Relaxed structures from a DFT study of an adlayer of CH3O on Si-terminated ZrSi2(021) (axes c < a < b)

They can include metastable forms and reference structures, such as a clean host or a free molecule. Learned potentials proposed many of the starting structures, and made any amorphous part.

A slab (C12H36O12Si36Zr18), relaxed in rev-vdW-DF2 with the first 30 atoms held:
114
Lattice="9.9472 0 0 -3.7619 9.2084 0 0 0 27.5" pbc="T T F"
Si 2.498 0.55 6
Si 4.559 3.619 6
Si 6.621 6.689 6
Si 7.399 1.712 6.352
Si -0.487 4.781 6.352
Si 1.575 7.851 6.352
Zr 9.669 0.187 7.045
Zr 1.783 3.256 7.045
Zr 3.845 6.326 7.045
Zr 4.782 1.242 7.301
Zr 6.844 4.311 7.301
Zr -1.041 7.381 7.301
Si -0.833 2.787 7.993
Si 1.229 5.856 7.993
Si 3.291 8.926 7.993
Si 2.007 0.879 8.345
Si 4.068 3.949 8.345
Si 6.13 7.018 8.345
Si 5.917 2.707 9.291
Si -1.969 5.777 9.291
Si 0.093 8.846 9.291
Si 8.756 0.8 9.642
Si 0.871 3.869 9.642
Si 2.932 6.939 9.642
Zr 3.141 2.345 10.335
Zr 5.202 5.414 10.335
Zr -2.683 8.484 10.335
Zr 6.14 0.33 10.591
Zr 8.202 3.4 10.591
Zr 0.316 6.469 10.591
Si 0.529 1.914 11.246
Si 2.565 4.96 11.274
Si 4.613 8.001 11.253
Si 5.372 3.048 11.648
Si -2.418 6.085 11.643
Si -0.367 9.158 11.668
Si 7.178 1.825 12.588
Si -0.632 4.944 12.795
Si 1.357 8.025 12.848
Si 2.206 2.973 12.912
Si 4.302 6.016 12.863
Si -3.583 9.052 12.902
Zr 4.559 1.473 13.647
Zr 6.59 4.423 13.569
Zr -1.309 7.522 13.657
Zr -0.457 2.411 13.762
Zr 3.807 8.653 13.817
Zr 1.782 5.586 13.881
Si 1.88 0.925 14.288
Si 6.034 6.974 14.33
O 7.821 3.26 15.187
Si 7.061 1.605 15.265
O 0.869 1.805 15.48
Si 4.668 4.183 15.565
O 3.075 4.984 15.596
O 4.959 7.622 15.565
O 4.097 2.542 15.668
H 1.042 4.526 15.86
H -1.084 4.835 15.944
O 1.226 7.251 16.24
C 8.265 4.003 16.341
C 2.02 4.447 16.402
Si -0.47 7.162 16.543
H 4.389 0.719 16.587
H 2.163 3.38 16.577
H 9.396 1.085 16.811
C 0.505 1.379 16.804
C 4.052 1.729 16.844
O 7.074 1.371 16.944
H 7.399 4.416 16.876
C 5.436 7.677 16.924
H 6.501 7.944 16.941
H -1.081 3.369 16.998
H 1.136 0.533 17.096
H 3.061 6.883 17.102
H 3.017 1.67 17.199
O 5.154 4.435 17.168
H 2.513 8.58 17.195
H 1.916 5.005 17.334
C 2.189 7.53 17.258
H 5.336 6.682 17.375
H 0.653 2.226 17.493
H 4.847 8.421 17.476
O -1.01 8.485 17.471
H 4.697 2.142 17.625
C 7.088 1.886 18.256
H 6.748 2.931 18.303
H 1.768 7.341 18.259
H 3.573 3.852 18.443
C 4.45 4.518 18.399
H 4.106 5.55 18.587
H 8.11 1.833 18.672
Si -0.461 5.773 18.707
O 0.19 4.216 18.754
C -0.899 8.903 18.821
H 2.388 0.688 18.916
H 6.43 1.265 18.893
O -2.078 5.749 19.127
H 0.152 8.992 19.146
H 5.136 4.235 19.214
H -1.417 8.215 19.505
H -0.312 2.562 19.91
C 0.353 3.442 19.939
H 1.395 3.084 20.004
H 2.122 5.606 20.024
O 0.207 6.471 20.097
C 7.367 5.479 20.431
H 6.365 5.927 20.517
H 2.055 7.332 20.488
H 7.277 4.391 20.603
C 1.532 6.362 20.573
H 0.126 4.019 20.85
H -1.932 5.908 21.212
H 1.514 6.077 21.638
